Relaxed structures from a DFT study of In on Si's site at the C core of the basal 90° Shockley partial in SiC (P63mc)

They can include metastable forms and reference structures, such as a clean host or a free molecule. Learned potentials proposed many of the starting structures, and made any amorphous part.

The defect in the dipole's cell (C448InSi447, net moment 1 μB), relaxed in r2SCAN:
896
Lattice="19.5527 -20.1928 -1.5565 17.7566 20.1928 1.5522 0 0 12.3107" pbc="T T T"
C 8.89 -5.506 -0.066
C 17.568 -17.965 -0.013
Si 19.36 -17.342 -0.009
C 19.45 -15.449 -0.009
Si 15.938 -14.794 -0.01
Si 21.241 -14.824 -0.009
C 15.969 -12.904 -0.01
C 21.281 -12.92 -0.011
Si 14.206 -12.274 -0.011
Si 19.512 -12.287 -0.01
Si 24.848 -12.298 -0.019
C 14.204 -10.402 -0.013
C 19.52 -10.395 -0.011
C 24.861 -10.387 -0.012
Si 12.429 -9.79 -0.015
Si 17.742 -9.765 -0.011
Si 23.081 -9.751 -0.01
Si 28.434 -9.756 -0.014
C 12.412 -7.918 -0.02
C 17.721 -7.873 -0.011
C 23.074 -7.84 -0.009
C 28.442 -7.826 -0.008
Si 8.883 -7.354 -0.037
Si 14.172 -7.284 -0.014
Si 19.49 -7.241 -0.009
Si 24.857 -7.197 -0.007
Si 30.235 -7.204 -0.016
C 14.133 -5.408 -0.011
C 19.438 -5.35 -0.008
C 24.829 -5.283 -0.003
C 30.26 -5.286 -0.02
Si 10.647 -4.892 -0.023
Si 5.408 -4.812 -0.022
Si 15.877 -4.749 -0.008
Si 21.202 -4.706 -0.009
Si 32.08 -4.69 -0.011
Si 26.618 -4.619 0.031
C 10.66 -3.064 -0.015
C 5.488 -2.927 -0.02
C 15.781 -2.859 -0.002
C 21.089 -2.81 -0.011
C 32.16 -2.783 -0.016
Si 13.996 -2.257 -0.001
Si 3.787 -2.239 0.011
Si 19.269 -2.198 -0.007
Si 24.645 -2.118 0.012
Si 30.373 -2.11 -0.028
C 13.802 -0.372 0.021
C 19.063 -0.313 -0.004
C 36 -0.304 -0.006
C 26.564 -2.683 0.09
C 4.049 -0.347 0.073
Si 5.931 0.245 0.127
Si 12.013 0.226 0.057
Si 27.175 0.542 0.363
Si 9.435 0.173 1.149
C 9.11 2.014 1.21
C 8.073 -3.026 1.355
Si 25.075 0.537 1.41
C 20.212 -17.982 1.535
Si 22.02 -17.364 1.539
C 22.114 -15.466 1.532
C 16.802 -15.432 1.528
Si 18.582 -14.808 1.529
Si 23.92 -14.85 1.527
C 13.325 -12.882 1.528
C 18.621 -12.912 1.528
C 23.954 -12.932 1.525
Si 16.856 -12.281 1.527
Si 22.179 -12.294 1.528
C 11.549 -10.41 1.525
C 16.859 -10.398 1.527
C 22.189 -10.391 1.529
C 27.54 -10.399 1.525
Si 9.773 -9.807 1.523
Si 15.085 -9.776 1.526
Si 20.408 -9.761 1.529
Si 25.76 -9.75 1.527
C 9.765 -7.944 1.509
C 15.064 -7.894 1.525
C 20.391 -7.86 1.53
C 25.761 -7.826 1.531
Si 11.53 -7.326 1.524
Si 16.825 -7.257 1.528
Si 22.166 -7.223 1.53
Si 27.549 -7.186 1.536
C 6.256 -5.457 1.514
C 11.511 -5.467 1.527
C 16.774 -5.372 1.531
C 22.119 -5.328 1.531
C 27.556 -5.265 1.547
Si 8.029 -4.875 1.453
Si 13.245 -4.79 1.527
Si 18.528 -4.726 1.531
Si 23.892 -4.676 1.534
Si 29.383 -4.656 1.533
C 2.88 -2.878 1.538
C 13.176 -2.902 1.537
C 18.417 -2.833 1.533
C 23.778 -2.78 1.535
C 29.452 -2.757 1.534
Si 6.372 -2.354 1.524
Si 11.405 -2.317 1.518
Si 16.614 -2.217 1.539
Si 21.94 -2.175 1.532
Si 33.113 -2.175 1.528
C 1.329 -0.321 1.549
C 21.698 -0.292 1.53
C 33.351 -0.281 1.503
Si 19.897 0.329 1.539
Si 35.155 0.337 1.526
Si 29.925 0.399 1.522
C 3.303 2.192 1.536
C 14.396 2.177 1.548
C 19.73 2.221 1.541
Si 10.79 2.742 1.478
Si 5.127 2.784 1.544
Si 16.162 2.822 1.545
Si 21.471 2.867 1.54
Si 31.855 2.897 1.544
C 5.246 4.696 1.543
C 10.689 4.657 1.534
C 16.074 4.713 1.542
C 21.399 4.75 1.545
C 31.919 4.781 1.543
Si 7.055 5.345 1.516
Si 12.47 5.313 1.539
Si 17.841 5.356 1.542
Si 28.426 5.46 1.548
C 12.448 7.228 1.54
C 7.068 7.265 1.516
C 17.801 7.251 1.543
C 23.12 7.283 1.546
C 28.426 7.323 1.542
Si 10.661 7.867 1.538
Si 16.015 7.87 1.543
Si 21.343 7.888 1.544
Si 26.651 7.917 1.547
C 10.662 9.784 1.54
C 16.008 9.765 1.544
C 21.329 9.765 1.542
C 26.644 9.776 1.537
Si 14.23 10.402 1.544
Si 19.558 10.396 1.543
Si 24.867 10.383 1.539
C 24.866 12.25 1.534
C 14.251 12.31 1.547
C 19.572 12.286 1.544
Si 16.04 12.929 1.547
Si 21.347 12.898 1.541
C 16.094 14.824 1.549
C 21.388 14.778 1.542
Si 17.89 15.449 1.549
Si 27.659 -2.096 1.605
C 11.174 -0.436 1.575
C 16.401 -0.332 1.556
Si 3.135 0.298 1.568
Si 14.578 0.284 1.579
C 30.08 2.29 1.558
C 24.913 2.386 1.551
Si 26.663 2.995 1.6
C 26.665 4.848 1.572
Si 23.148 5.406 1.55
C 17.999 17.345 1.554
Si 16.251 17.994 1.552
C 28.153 -0.239 1.729
C 6.74 -0.518 1.764
C 8.285 -0.516 2.453
Si 8.812 -2.353 2.896
In 7.898 2.707 2.881
Si 8.883 -7.34 3.043
C 8.879 -5.48 3.016
Si 10.619 -4.831 3.046
Si 24.683 -2.121 3.044
C 24.412 -0.238 3.002
C 30.807 -0.249 3.016
Si 22.554 0.362 3.049
C 17.563 -17.964 3.068
Si 19.356 -17.341 3.073
C 19.447 -15.448 3.069
Si 15.948 -14.781 3.068
Si 21.238 -14.823 3.069
C 15.975 -12.897 3.068
C 21.28 -12.919 3.067
Si 14.208 -12.276 3.068
Si 19.51 -12.287 3.068
Si 24.85 -12.297 3.066
C 14.206 -10.404 3.066
C 19.519 -10.395 3.068
C 24.862 -10.386 3.067
Si 12.432 -9.795 3.063
Si 17.741 -9.766 3.067
Si 23.082 -9.751 3.067
Si 28.434 -9.755 3.067
C 12.419 -7.928 3.058
C 17.72 -7.874 3.067
C 23.074 -7.84 3.069
C 28.442 -7.825 3.076
Si 14.174 -7.284 3.062
Si 19.489 -7.241 3.069
Si 24.858 -7.198 3.069
Si 30.235 -7.205 3.077
C 14.135 -5.408 3.063
C 19.436 -5.351 3.07
C 24.831 -5.286 3.07
C 30.261 -5.286 3.085
Si 5.408 -4.818 3.063
Si 15.876 -4.747 3.069
Si 21.2 -4.708 3.07
Si 32.086 -4.697 3.075
Si 26.621 -4.622 3.076
C 5.49 -2.942 3.07
C 10.579 -2.937 3.051
C 15.775 -2.854 3.076
C 21.083 -2.815 3.071
C 32.178 -2.8 3.079
C 26.572 -2.687 3.077
Si 3.769 -2.261 3.081
Si 13.983 -2.249 3.082
Si 19.266 -2.199 3.073
Si 30.408 -2.115 3.071
C 3.935 -0.379 3.113
C 13.706 -0.368 3.136
C 19.053 -0.315 3.072
C 35.99 -0.303 3.076
Si 0.493 0.32 3.094
Si 17.252 0.311 3.084
Si 32.558 0.364 3.054
C 5.827 2.061 3.086
C 11.67 2.115 3.081
C 17.079 2.204 3.081
C 22.357 2.247 3.08
C 32.703 2.256 3.077
C 27.525 2.377 3.147
Si 13.458 2.78 3.087
Si 18.83 2.844 3.078
Si 24.071 2.932 3.101
Si 34.48 2.872 3.078
Si 29.276 3.001 3.092
C 13.382 4.681 3.081
C 18.745 4.731 3.08
C 24.032 4.802 3.1
C 7.963 4.869 3.054
C 29.299 4.851 3.082
Si 9.767 5.32 3.072
Si 15.159 5.335 3.082
Si 20.502 5.375 3.082
Si 25.783 5.447 3.106
Si 31.069 5.438 3.082
C 9.78 7.246 3.078
C 15.125 7.239 3.082
C 20.465 7.263 3.082
C 25.77 7.312 3.09
Si 7.979 7.867 3.074
Si 13.335 7.86 3.082
Si 18.684 7.879 3.081
Si 23.994 7.905 3.085
Si 29.31 7.92 3.082
C 13.333 9.769 3.084
C 18.673 9.765 3.082
C 23.984 9.77 3.079
Si 11.554 10.423 3.083
Si 16.899 10.399 3.083
Si 22.211 10.391 3.08
C 11.569 12.348 3.086
C 16.918 12.297 3.085
C 22.217 12.27 3.079
Si 18.698 12.917 3.084
Si 23.99 12.869 3.072
Si 13.366 12.952 3.085
C 18.75 14.805 3.086
C 13.41 14.853 3.086
Si 20.536 15.424 3.082
Si 15.22 15.467 3.088
C 15.323 17.366 3.089
Si 18.905 17.976 3.094
Si 5.713 0.219 3.15
Si 11.823 0.217 3.177
Si 27.869 0.568 3.437
Si 8.345 0.2 4.292
C 8.058 -3.007 4.488
Si 29.973 0.542 4.48
C 20.207 -17.978 4.616
Si 22.01 -17.359 4.622
C 22.111 -15.462 4.609
C 16.8 -15.434 4.607
Si 18.581 -14.808 4.609
Si 23.916 -14.848 4.599
C 13.322 -12.889 4.607
C 18.621 -12.912 4.607
C 23.948 -12.934 4.602
Si 16.856 -12.28 4.607
Si 22.176 -12.294 4.606
C 11.55 -10.41 4.602
C 16.859 -10.397 4.607
C 22.189 -10.392 4.606
C 27.541 -10.397 4.606
Si 9.773 -9.808 4.597
Si 15.084 -9.774 4.605
Si 20.408 -9.76 4.607
Si 25.76 -9.749 4.606
C 9.766 -7.945 4.582
C 15.063 -7.891 4.603
C 20.392 -7.859 4.607
C 25.76 -7.825 4.609
Si 11.529 -7.323 4.587
Si 16.824 -7.256 4.606
Si 22.169 -7.222 4.608
Si 27.544 -7.177 4.615
C 6.257 -5.463 4.595
C 11.509 -5.46 4.579
C 16.773 -5.371 4.608
C 22.126 -5.323 4.609
C 27.534 -5.241 4.626
Si 8.02 -4.869 4.551
Si 13.25 -4.798 4.601
Si 18.527 -4.726 4.609
Si 23.903 -4.669 4.607
Si 29.338 -4.606 4.61
C 2.882 -2.874 4.624
C 13.185 -2.919 4.61
C 18.414 -2.833 4.612
C 23.811 -2.765 4.599
C 29.335 -2.63 4.606
Si 11.418 -2.366 4.623
Si 6.375 -2.3 4.605
Si 16.614 -2.217 4.615
Si 21.952 -2.173 4.603
Si 33.124 -2.175 4.61
C 1.342 -0.321 4.645
C 16.411 -0.331 4.622
C 21.7 -0.293 4.581
C 33.352 -0.282 4.608
Si 14.6 0.287 4.637
Si 19.896 0.329 4.602
Si 35.153 0.338 4.618
Si 25.118 0.391 4.597
C 14.407 2.18 4.621
C 19.726 2.22 4.616
C 24.959 2.286 4.631
C 30.136 2.39 4.622
Si 10.704 2.678 4.615
Si 5.144 2.774 4.639
Si 16.167 2.825 4.619
Si 21.465 2.867 4.617
Si 31.889 2.939 4.619
C 10.66 4.624 4.613
C 5.252 4.69 4.621
C 16.077 4.714 4.619
C 21.396 4.751 4.62
C 26.663 4.835 4.648
C 31.938 4.809 4.619
Si 7.06 5.338 4.601
Si 12.454 5.296 4.618
Si 17.843 5.357 4.619
Si 23.142 5.418 4.626
Si 28.426 5.45 4.631
C 12.441 7.219 4.621
C 7.069 7.261 4.627
C 17.802 7.252 4.62
C 23.116 7.291 4.624
C 28.426 7.316 4.623
Si 10.66 7.869 4.618
Si 16.016 7.87 4.62
Si 21.34 7.891 4.621
Si 26.652 7.916 4.625
C 10.661 9.785 4.624
C 16.008 9.766 4.621
C 21.328 9.767 4.619
C 26.644 9.774 4.615
Si 14.23 10.405 4.622
Si 19.557 10.397 4.621
Si 24.869 10.386 4.616
C 14.251 12.313 4.624
C 19.57 12.286 4.622
C 24.867 12.255 4.611
Si 16.04 12.93 4.624
Si 21.346 12.898 4.619
C 16.093 14.825 4.626
C 21.386 14.777 4.621
Si 17.889 15.449 4.626
C 17.997 17.347 4.633
Si 16.248 17.993 4.63
Si 27.382 -2.068 4.671
C 6.593 -0.406 4.683
Si 3.159 0.295 4.67
C 8.906 1.998 4.67
C 3.315 2.187 4.656
Si 26.667 2.976 4.674
C 11.029 -0.538 4.836
C 26.894 -0.233 4.791
C 9.496 -0.573 5.51
Si 8.973 -2.402 5.969
C 17.566 -17.964 6.145
C 19.449 -15.447 6.148
Si 15.937 -14.793 6.145
Si 21.24 -14.822 6.148
C 15.968 -12.904 6.145
C 21.28 -12.919 6.146
Si 14.205 -12.274 6.144
Si 19.511 -12.287 6.145
Si 24.852 -12.309 6.139
C 14.204 -10.401 6.142
C 19.519 -10.394 6.145
C 24.865 -10.395 6.144
Si 12.429 -9.79 6.14
Si 17.742 -9.765 6.145
Si 23.084 -9.755 6.145
Si 28.435 -9.756 6.144
C 12.412 -7.917 6.135
C 17.721 -7.872 6.145
C 23.076 -7.843 6.147
C 28.443 -7.826 6.149
Si 8.883 -7.354 6.118
Si 14.172 -7.282 6.142
Si 19.49 -7.241 6.146
Si 24.858 -7.198 6.148
Si 30.235 -7.204 6.141
C 8.89 -5.506 6.089
C 14.131 -5.406 6.145
C 19.438 -5.35 6.147
C 30.259 -5.286 6.136
Si 10.646 -4.891 6.134
Si 5.407 -4.813 6.132
Si 15.876 -4.748 6.147
Si 21.202 -4.706 6.147
Si 32.08 -4.69 6.145
C 10.656 -3.061 6.144
C 5.488 -2.928 6.134
C 21.089 -2.81 6.144
C 32.16 -2.783 6.14
Si 19.268 -2.198 6.149
Si 30.373 -2.11 6.128
C 24.243 -0.26 6.104
C 30.638 -0.217 6.081
Si 22.494 0.354 6.13
Si 32.495 0.373 6.126
Si 7.959 2.72 6.112
C 7.959 4.651 6.131
Si 9.761 5.285 6.145
Si 19.357 -17.34 6.152
C 24.829 -5.284 6.153
Si 26.618 -4.619 6.186
C 15.777 -2.858 6.154
C 26.564 -2.683 6.245
Si 13.992 -2.254 6.156
Si 3.786 -2.24 6.164
Si 24.645 -2.118 6.167
C 13.792 -0.368 6.18
C 4.048 -0.348 6.225
C 19.062 -0.313 6.151
C 35.999 -0.304 6.153
Si 11.999 0.23 6.225
Si 0.488 0.323 6.172
Si 17.246 0.311 6.164
C 6.091 2.14 6.182
C 11.717 2.123 6.153
C 17.076 2.204 6.16
C 22.35 2.247 6.151
C 32.692 2.257 6.156
C 27.514 2.356 6.225
Si 13.481 2.796 6.157
Si 18.83 2.842 6.158
Si 24.067 2.936 6.153
Si 34.475 2.869 6.16
Si 29.267 2.951 6.176
C 13.39 4.689 6.157
C 18.745 4.729 6.159
C 24.03 4.803 6.158
C 29.292 4.821 6.168
Si 15.164 5.34 6.157
Si 20.503 5.374 6.16
Si 25.783 5.445 6.179
Si 31.062 5.427 6.16
C 9.759 7.219 6.153
C 15.128 7.241 6.159
C 20.465 7.262 6.16
C 25.77 7.31 6.166
Si 7.977 7.878 6.155
Si 13.337 7.86 6.157
Si 18.684 7.879 6.16
Si 23.994 7.905 6.162
Si 29.31 7.922 6.159
C 13.335 9.767 6.16
C 18.673 9.765 6.16
C 23.984 9.77 6.156
Si 11.557 10.419 6.162
Si 16.898 10.399 6.161
Si 22.211 10.39 6.158
C 11.575 12.337 6.166
C 16.918 12.297 6.162
C 22.217 12.269 6.157
Si 13.369 12.949 6.165
Si 18.698 12.917 6.162
Si 23.991 12.866 6.151
C 13.416 14.849 6.168
C 18.75 14.806 6.164
Si 20.536 15.426 6.164
Si 15.223 15.466 6.167
C 15.33 17.364 6.17
Si 18.906 17.977 6.176
Si 5.929 0.244 6.274
Si 27.175 0.542 6.519
Si 9.41 0.2 7.358
C 8.07 -3.034 7.514
Si 8.028 -4.881 7.61
Si 25.075 0.537 7.565
C 8.973 2.096 7.59
C 20.222 -17.979 7.69
Si 22.035 -17.362 7.694
C 22.116 -15.465 7.687
C 16.801 -15.431 7.684
Si 23.919 -14.851 7.681
Si 18.581 -14.806 7.684
C 13.325 -12.882 7.683
C 18.62 -12.91 7.684
C 23.952 -12.938 7.68
Si 16.855 -12.28 7.683
Si 22.178 -12.295 7.683
C 11.549 -10.411 7.681
C 16.859 -10.397 7.682
C 22.19 -10.393 7.684
C 27.541 -10.405 7.681
Si 9.773 -9.807 7.678
Si 15.084 -9.776 7.682
Si 20.408 -9.761 7.684
Si 25.761 -9.754 7.683
C 9.765 -7.944 7.664
C 15.064 -7.893 7.679
C 20.391 -7.861 7.685
C 25.762 -7.83 7.686
Si 11.53 -7.326 7.679
Si 16.825 -7.256 7.683
Si 22.167 -7.226 7.685
Si 27.549 -7.186 7.691
C 6.255 -5.458 7.669
C 11.51 -5.466 7.682
C 16.774 -5.371 7.685
C 22.119 -5.33 7.687
C 27.556 -5.265 7.702
Si 13.243 -4.788 7.683
Si 18.528 -4.726 7.686
Si 23.892 -4.676 7.689
Si 29.383 -4.656 7.689
C 2.885 -2.872 7.697
C 13.171 -2.898 7.694
C 18.417 -2.833 7.688
C 23.778 -2.78 7.69
C 29.451 -2.757 7.689
Si 6.37 -2.359 7.679
Si 11.398 -2.312 7.679
Si 16.614 -2.217 7.695
Si 21.94 -2.175 7.687
Si 33.113 -2.174 7.684
C 11.161 -0.424 7.745
C 1.338 -0.317 7.708
C 16.401 -0.332 7.711
C 21.699 -0.292 7.684
C 33.35 -0.281 7.66
Si 3.149 0.303 7.724
Si 14.579 0.285 7.735
Si 19.898 0.329 7.694
Si 35.155 0.338 7.683
Si 29.925 0.399 7.677
C 3.343 2.195 7.709
C 14.398 2.178 7.705
C 19.732 2.221 7.695
C 30.079 2.29 7.713
C 24.913 2.386 7.706
Si 5.177 2.797 7.7
Si 10.761 2.757 7.674
Si 16.164 2.822 7.7
Si 21.472 2.867 7.694
Si 31.854 2.897 7.699
C 5.246 4.699 7.695
C 10.692 4.661 7.689
C 16.074 4.713 7.698
C 21.4 4.75 7.699
C 26.665 4.848 7.728
C 31.918 4.781 7.699
Si 7.057 5.31 7.669
Si 12.473 5.315 7.695
Si 17.842 5.356 7.698
Si 23.148 5.406 7.705
Si 28.426 5.46 7.703
C 7.077 7.234 7.688
C 12.446 7.228 7.697
C 17.801 7.251 7.698
C 23.12 7.283 7.701
C 28.426 7.323 7.697
Si 10.655 7.855 7.695
Si 16.015 7.87 7.699
Si 21.343 7.888 7.699
Si 26.651 7.917 7.702
C 10.66 9.776 7.7
C 16.008 9.765 7.7
C 21.33 9.765 7.697
C 26.644 9.776 7.692
Si 14.23 10.402 7.7
Si 19.558 10.396 7.698
Si 24.867 10.384 7.694
C 24.866 12.25 7.689
C 14.252 12.31 7.703
C 19.572 12.286 7.7
Si 16.04 12.929 7.702
Si 21.347 12.898 7.697
C 16.094 14.824 7.705
C 21.388 14.778 7.698
Si 17.889 15.449 7.705
C 17.998 17.345 7.712
Si 16.251 17.993 7.709
Si 27.658 -2.096 7.76
Si 26.663 2.995 7.755
C 6.742 -0.525 7.911
C 28.153 -0.239 7.884
C 8.275 -0.535 8.62
Si 8.807 -2.363 9.058
Si 7.941 2.719 9.121
C 17.562 -17.964 9.22
Si 19.354 -17.34 9.223
C 19.447 -15.447 9.223
Si 15.947 -14.78 9.223
Si 21.238 -14.821 9.223
C 15.975 -12.897 9.223
C 21.279 -12.918 9.221
Si 14.208 -12.276 9.224
Si 19.509 -12.287 9.223
Si 24.855 -12.313 9.217
C 14.206 -10.404 9.221
C 19.519 -10.395 9.223
C 24.867 -10.397 9.222
Si 12.432 -9.795 9.219
Si 17.741 -9.766 9.222
Si 23.085 -9.756 9.223
Si 28.435 -9.756 9.221
C 12.419 -7.928 9.213
C 17.72 -7.874 9.222
C 23.076 -7.844 9.224
C 28.443 -7.826 9.23
Si 8.883 -7.342 9.199
Si 14.174 -7.284 9.217
Si 19.489 -7.242 9.223
Si 24.858 -7.199 9.225
Si 30.235 -7.204 9.231
C 8.879 -5.484 9.172
C 14.135 -5.408 9.217
C 19.436 -5.352 9.225
C 24.831 -5.287 9.225
C 30.261 -5.286 9.24
Si 5.408 -4.819 9.219
Si 10.618 -4.834 9.202
Si 15.876 -4.747 9.224
Si 21.2 -4.708 9.225
Si 32.086 -4.697 9.23
Si 26.621 -4.622 9.231
C 5.493 -2.942 9.226
C 10.576 -2.941 9.208
C 15.775 -2.854 9.231
C 21.084 -2.815 9.225
C 32.178 -2.8 9.235
C 26.572 -2.687 9.233
Si 3.783 -2.248 9.236
Si 13.985 -2.249 9.237
Si 19.267 -2.2 9.228
Si 24.683 -2.122 9.2
Si 30.408 -2.115 9.226
C 19.055 -0.315 9.227
C 35.994 -0.302 9.232
C 24.412 -0.237 9.157
C 30.807 -0.249 9.172
Si 0.5 0.322 9.25
Si 17.256 0.311 9.238
Si 22.554 0.362 9.204
Si 32.557 0.365 9.21
C 6.063 2.131 9.224
C 11.676 2.118 9.238
C 17.085 2.204 9.234
C 22.358 2.248 9.236
C 32.701 2.257 9.233
Si 13.465 2.781 9.243
Si 18.833 2.845 9.232
Si 34.476 2.873 9.233
Si 29.275 3.001 9.247
C 7.954 4.643 9.187
C 13.383 4.681 9.236
C 18.747 4.731 9.235
C 29.298 4.851 9.238
Si 9.761 5.277 9.224
Si 15.162 5.335 9.238
Si 20.503 5.375 9.237
Si 31.069 5.438 9.237
C 9.759 7.209 9.233
C 15.125 7.239 9.238
C 20.466 7.263 9.237
C 25.77 7.312 9.245
Si 7.978 7.863 9.229
Si 13.334 7.86 9.238
Si 18.685 7.879 9.237
Si 23.994 7.905 9.24
Si 29.31 7.92 9.237
C 13.334 9.768 9.239
C 18.673 9.766 9.237
C 23.984 9.77 9.234
Si 11.554 10.419 9.238
Si 16.899 10.4 9.238
Si 22.211 10.39 9.236
C 11.569 12.346 9.242
C 16.919 12.298 9.24
C 22.217 12.269 9.235
Si 18.699 12.918 9.239
Si 23.99 12.868 9.228
Si 13.367 12.951 9.24
C 18.752 14.807 9.242
C 13.41 14.853 9.242
Si 20.538 15.427 9.239
Si 15.22 15.467 9.243
C 15.323 17.366 9.245
C 3.97 -0.35 9.267
C 13.71 -0.367 9.291
Si 5.766 0.24 9.302
Si 11.831 0.216 9.338
C 27.525 2.377 9.302
Si 24.071 2.932 9.256
C 24.032 4.802 9.255
Si 25.783 5.447 9.261
Si 18.908 17.979 9.25
Si 27.869 0.568 9.592
Si 8.346 0.206 10.438
C 8.053 -3.019 10.643
Si 29.972 0.542 10.636
C 8.801 2.072 10.625
C 9.766 -7.947 10.738
Si 11.529 -7.324 10.743
C 11.51 -5.462 10.734
Si 8.018 -4.874 10.707
C 21.701 -0.293 10.736
C 20.208 -17.978 10.757
Si 22.012 -17.359 10.759
C 22.112 -15.463 10.76
C 16.8 -15.434 10.762
Si 23.918 -14.851 10.759
Si 18.581 -14.809 10.764
C 13.322 -12.889 10.762
C 18.621 -12.912 10.763
C 23.949 -12.936 10.755
Si 16.856 -12.28 10.763
Si 22.177 -12.295 10.76
C 11.55 -10.411 10.758
C 16.859 -10.397 10.762
C 22.189 -10.392 10.761
C 27.541 -10.399 10.754
Si 9.773 -9.808 10.753
Si 15.084 -9.774 10.76
Si 20.409 -9.76 10.761
Si 25.761 -9.75 10.76
C 15.063 -7.892 10.758
C 20.393 -7.859 10.762
C 25.76 -7.826 10.764
Si 16.824 -7.256 10.761
Si 22.169 -7.222 10.763
Si 27.544 -7.178 10.769
C 6.255 -5.466 10.751
C 16.774 -5.372 10.763
C 22.126 -5.323 10.763
C 27.534 -5.241 10.781
Si 13.251 -4.801 10.756
Si 18.528 -4.727 10.764
Si 23.903 -4.669 10.762
Si 29.338 -4.606 10.765
C 2.888 -2.866 10.776
C 13.189 -2.923 10.764
C 18.416 -2.834 10.767
C 23.812 -2.765 10.755
C 29.335 -2.63 10.761
Si 11.423 -2.37 10.775
Si 6.376 -2.3 10.763
Si 16.616 -2.218 10.77
Si 21.952 -2.173 10.758
Si 33.124 -2.175 10.765
Si 27.382 -2.068 10.827
C 6.597 -0.405 10.845
C 1.353 -0.318 10.797
C 16.417 -0.332 10.776
C 33.352 -0.282 10.762
Si 3.176 0.298 10.824
Si 14.609 0.286 10.79
Si 19.897 0.329 10.757
Si 35.153 0.338 10.772
Si 25.118 0.39 10.753
C 3.359 2.189 10.791
C 14.423 2.18 10.768
C 19.727 2.22 10.771
C 24.959 2.286 10.787
C 30.135 2.39 10.777
Si 10.697 2.678 10.752
Si 5.2 2.781 10.789
Si 16.176 2.826 10.771
Si 21.466 2.867 10.772
Si 31.888 2.939 10.774
Si 26.667 2.976 10.829
C 10.659 4.617 10.769
C 5.254 4.688 10.776
C 16.08 4.715 10.774
C 21.397 4.751 10.776
C 26.663 4.835 10.803
C 31.937 4.809 10.775
Si 7.066 5.292 10.753
Si 12.456 5.293 10.773
Si 17.845 5.358 10.774
Si 23.142 5.418 10.782
Si 28.426 5.45 10.786
C 7.081 7.223 10.763
C 12.438 7.216 10.774
C 17.803 7.253 10.775
C 23.116 7.291 10.779
C 28.426 7.316 10.778
Si 10.653 7.854 10.773
Si 16.016 7.871 10.775
Si 21.34 7.891 10.777
Si 26.652 7.916 10.781
C 10.659 9.776 10.775
C 16.009 9.766 10.776
C 21.328 9.767 10.775
C 26.644 9.774 10.77
Si 14.231 10.405 10.777
Si 19.557 10.397 10.776
Si 24.868 10.385 10.772
C 14.252 12.313 10.779
C 19.571 12.286 10.777
C 24.867 12.253 10.766
Si 16.04 12.93 10.779
Si 21.346 12.898 10.775
C 16.094 14.825 10.781
C 21.387 14.778 10.776
Si 17.89 15.451 10.782
C 18 17.349 10.788
Si 16.25 17.994 10.786
C 26.894 -0.233 10.946
C 11.042 -0.543 10.979
C 9.497 -0.586 11.633
Si 8.979 -2.399 12.108
C 30.638 -0.217 12.236
Si 7.977 2.706 12.213
C 24.243 -0.26 12.26
Si 0.489 0.323 12.322
Si 17.248 0.311 12.319
Si 22.493 0.354 12.286
Si 32.495 0.373 12.281
C 6.096 2.139 12.346
C 11.747 2.119 12.273
C 17.077 2.204 12.316
C 22.349 2.247 12.307
C 32.692 2.257 12.311
Si 13.495 2.795 12.296
Si 18.83 2.842 12.313
Si 24.067 2.936 12.309
Si 34.475 2.869 12.314
Si 29.267 2.951 12.331
C 7.962 4.641 12.292
C 13.393 4.689 12.31
C 18.746 4.729 12.314
C 24.03 4.803 12.314
C 29.292 4.821 12.324
Si 9.761 5.28 12.307
Si 15.166 5.34 12.311
Si 20.503 5.374 12.315
Si 25.783 5.445 12.335
Si 31.062 5.427 12.316
C 9.759 7.215 12.312
C 15.129 7.242 12.313
C 20.466 7.262 12.316
C 25.77 7.31 12.322
Si 7.978 7.874 12.301
Si 13.337 7.859 12.312
Si 18.685 7.879 12.315
Si 23.994 7.904 12.318
Si 29.31 7.921 12.315
C 13.335 9.767 12.314
C 18.673 9.765 12.315
C 23.984 9.769 12.312
Si 11.557 10.419 12.314
Si 16.899 10.399 12.316
Si 22.211 10.39 12.313
C 11.575 12.337 12.318
C 16.918 12.298 12.318
C 22.216 12.268 12.312
Si 13.369 12.949 12.32
Si 18.699 12.918 12.317
Si 23.99 12.864 12.307
C 13.416 14.849 12.323
C 18.752 14.808 12.319
Si 20.538 15.43 12.318
Si 15.223 15.466 12.321
C 15.33 17.364 12.324
Si 18.91 17.98 12.33
C 27.514 2.356 12.38
